Relaxed crystal structures

MgCdZn2Te4 (I-42m), relaxed in HSEsol:
{"group": "I-42m", "cell": {"a": 6.232, "c": 12.629}, "sites": [["Mg", "2a", 0, 0, 0], ["Cd", "2b", 0, 0, 0.5], ["Zn", "4d", 0, 0.5, 0.25], ["Te", "8i", 0.2476, 0.2476, 0.1338]]}

Cd4BeTe5 (I-4), relaxed in HSEsol:
{"group": "I-4", "cell": {"a": 9.914, "c": 6.314}, "sites": [["Cd", "8g", 0.1028, 0.2917, 0.4994], ["Be", "2a", 0, 0, 0], ["Te", "2c", 0, 0.5, 0.25], ["Te", "8g", 0.0873, 0.8171, 0.7799]]}

CdAlSbTe (R3m), relaxed in HSEsol:
{"group": "R3m", "cell": {"a": 4.43, "c": 43.987}, "sites": [["Cd", "3a", 0, 0, 0], ["Sb", "3a", 0, 0, 0.0628], ["Al", "3a", 0, 0, 0.7477], ["Sb", "3a", 0, 0, 0.8087], ["Al", "3a", 0, 0, 0.4936], ["Te", "3a", 0, 0, 0.5536], ["Cd", "3a", 0, 0, 0.2455], ["Te", "3a", 0, 0, 0.3077]]}

CdZn2Te3 (Imm2), relaxed in HSEsol:
{"group": "Imm2", "cell": {"a": 4.373, "b": 13.153, "c": 6.222}, "sites": [["Cd", "2a", 0, 0, 0], ["Zn", "4d", 0, 0.331, 0.003], ["Te", "2b", 0, 0.5, 0.7774], ["Te", "4d", 0, 0.1741, 0.7412]]}

CdInSbTe (Pmm2), relaxed in HSEsol:
{"group": "Pmm2", "cell": {"a": 4.577, "b": 4.634, "c": 6.441}, "sites": [["Cd", "1a", 0, 0, 0], ["Sb", "1b", 0, 0.5, 0.2297], ["In", "1d", 0.5, 0.5, 0.4703], ["Te", "1c", 0.5, 0, 0.734]]}
